Relaxed surfaces of LaHf2N3 (P-3m1)

Miller indices refer to the conventional cell with roughly a = 3.3 Å, c = 8.3 Å. A slab's termination, or an adsorbate's site, needn't be the most stable one. Unless it was free, the lattice is the bulk crystal's, which may come from another functional.

A (01-12) slab (10 Hf, 5 La and 15 N atoms), relaxed in r2SCAN:
30
Lattice="3.283 0 0 0 10.33 0 0 0 25.6214" pbc="T T F"
N 1.642 2.136 7.871
La 0 10.278 7.993
Hf 0 3.471 8.134
N 1.642 5.19 8.167
N 1.642 8.175 8.245
Hf 0 6.755 8.321
N 0 3.599 10.214
La 1.642 1.511 10.434
N 0 6.711 10.429
Hf 1.642 5.035 10.451
Hf 1.642 8.43 10.468
N 0 9.814 10.627
N 1.642 5.231 12.591
La 0 3.13 12.811
Hf 0 6.661 12.776
N 1.642 8.295 12.811
Hf 0 9.93 12.846
N 1.642 1.029 13.031
N 0 6.777 14.994
Hf 1.642 1.225 15.17
La 1.642 4.749 15.188
Hf 1.642 8.16 15.154
N 0 9.879 15.192
N 0 2.662 15.407
Hf 0 9.836 17.3
N 1.642 8.416 17.377
N 1.642 1.071 17.454
Hf 0 2.789 17.487
La 0 6.312 17.629
N 1.642 4.124 17.75

A (01-12) slab with La2 beyond the crystal's formula (20 Hf, 12 La and 30 N atoms), relaxed in r2SCAN:
62
Lattice="3.283 0 0 0 20.6599 0 0 0 27.9951" pbc="T T F"
La 0 0.196 7.699
N 1.642 2.086 7.842
La 0 9.851 7.856
Hf 0 3.482 8.182
N 1.642 5.104 8.212
N 1.642 8.071 8.274
Hf 0 6.628 8.383
N 0 3.546 10.253
La 1.642 11.985 10.31
N 0 14.092 10.264
La 1.642 1.422 10.399
Hf 1.642 4.976 10.518
N 0 6.666 10.484
Hf 1.642 8.412 10.481
Hf 1.642 15.426 10.497
N 0 17.111 10.537
Hf 1.642 18.66 10.538
N 0 9.81 10.564
N 0 20.097 10.656
N 1.642 15.525 12.579
N 1.642 5.213 12.652
La 0 3.102 12.828
Hf 0 6.642 12.794
N 1.642 8.297 12.812
Hf 0 9.959 12.785
La 0 13.425 12.782
Hf 0 16.984 12.8
N 1.642 18.621 12.771
Hf 0 20.26 12.836
N 1.642 1.023 13.027
N 1.642 11.349 13.005
N 0 6.806 14.99
N 0 17.132 14.968
Hf 1.642 1.171 15.195
La 1.642 4.73 15.213
Hf 1.642 8.196 15.21
N 0 9.858 15.183
Hf 1.642 11.513 15.201
La 1.642 15.054 15.167
Hf 1.642 18.555 15.159
N 0 20.195 15.225
N 0 12.943 15.343
N 0 2.631 15.416
N 1.642 18.718 17.339
N 1.642 8.345 17.431
N 1.642 1.044 17.458
Hf 0 2.73 17.498
Hf 0 9.743 17.514
N 1.642 11.49 17.511
Hf 0 13.18 17.477
Hf 0 20.155 17.457
La 0 16.733 17.596
N 1.642 4.063 17.731
La 0 6.171 17.685
N 1.642 14.61 17.742
Hf 1.642 11.528 19.612
N 0 10.084 19.721
N 0 13.052 19.783
Hf 1.642 14.674 19.813
La 1.642 8.304 20.139
N 0 16.069 20.153
La 1.642 17.959 20.296

A (01-12) slab with Hf2LaN beyond the crystal's formula (20 Hf, 10 La and 28 N atoms), relaxed in r2SCAN:
58
Lattice="3.283 0 0 0 20.6599 0 0 0 25.6214" pbc="T T F"
N 1.642 2.072 7.913
La 0 9.989 7.932
La 0 20.607 8.003
Hf 0 14.037 8.12
N 1.642 15.528 8.116
Hf 0 3.422 8.205
N 1.642 5.1 8.235
N 1.642 18.565 8.236
N 1.642 8.067 8.26
Hf 0 17.131 8.326
Hf 0 6.636 8.384
N 0 13.966 10.169
N 0 3.56 10.298
La 1.642 11.825 10.3
Hf 1.642 15.404 10.418
N 0 17.079 10.447
La 1.642 1.508 10.484
Hf 1.642 4.99 10.532
N 0 6.657 10.5
Hf 1.642 8.369 10.485
Hf 1.642 18.769 10.478
N 0 9.78 10.562
N 0 20.15 10.647
N 1.642 15.561 12.581
N 1.642 5.208 12.7
La 0 13.476 12.718
Hf 0 16.987 12.739
Hf 0 6.639 12.834
N 1.642 8.295 12.811
Hf 0 9.951 12.787
N 1.642 18.625 12.811
La 0 3.115 12.904
N 1.642 11.382 12.921
Hf 0 20.264 12.882
N 1.642 1.029 13.041
N 0 17.1 14.975
N 0 6.811 15.06
Hf 1.642 8.221 15.136
N 0 9.933 15.122
Hf 1.642 11.6 15.09
La 1.642 15.082 15.137
Hf 1.642 18.481 15.144
Hf 1.642 1.187 15.203
N 0 20.171 15.174
La 1.642 4.766 15.321
N 0 13.031 15.323
N 0 2.624 15.453
Hf 0 9.955 17.238
Hf 0 20.119 17.295
N 1.642 8.523 17.362
N 1.642 11.49 17.387
Hf 0 13.168 17.417
N 1.642 18.685 17.385
N 1.642 1.062 17.505
Hf 0 2.554 17.501
La 0 16.643 17.619
La 0 6.601 17.69
N 1.642 14.518 17.708

A (01-12) slab with La4 beyond the crystal's formula (16 Hf, 12 La and 24 N atoms), relaxed in r2SCAN:
52
Lattice="3.283 0 0 0 20.6599 0 0 0 29.8818" pbc="T T F"
La 0 18.897 7.897
La 1.642 0.942 9.77
La 1.642 12.059 9.858
N 0 13.939 10.029
Hf 1.642 15.357 10.324
N 0 16.962 10.412
N 0 19.898 10.45
Hf 1.642 18.434 10.571
La 0 3.223 12.352
N 1.642 5.337 12.356
N 1.642 15.44 12.408
Hf 0 6.693 12.593
La 0 13.341 12.577
Hf 0 20.257 12.617
N 1.642 0.986 12.655
N 1.642 8.358 12.657
Hf 0 9.917 12.655
Hf 0 16.851 12.735
N 1.642 18.54 12.735
N 1.642 11.342 12.753
N 0 6.783 14.669
Hf 1.642 1.23 14.863
La 1.642 4.711 14.862
Hf 1.642 8.23 14.926
N 0 9.86 14.941
N 0 17.085 14.91
N 0 20.19 14.941
N 0 2.635 14.972
Hf 1.642 11.49 14.956
La 1.642 15.01 15.02
Hf 1.642 18.49 15.019
N 0 12.938 15.213
N 1.642 1.18 17.147
Hf 0 2.87 17.147
N 1.642 8.378 17.129
Hf 0 9.803 17.227
N 1.642 11.363 17.225
N 1.642 18.734 17.227
La 0 6.38 17.304
Hf 0 13.027 17.289
Hf 0 20.123 17.265
N 1.642 4.28 17.474
N 1.642 14.384 17.526
La 0 16.498 17.53
Hf 1.642 1.287 19.311
N 0 20.482 19.432
N 0 2.759 19.47
Hf 1.642 4.363 19.558
N 0 5.781 19.852
La 1.642 7.662 20.024
La 1.642 18.778 20.112
La 0 0.824 21.985
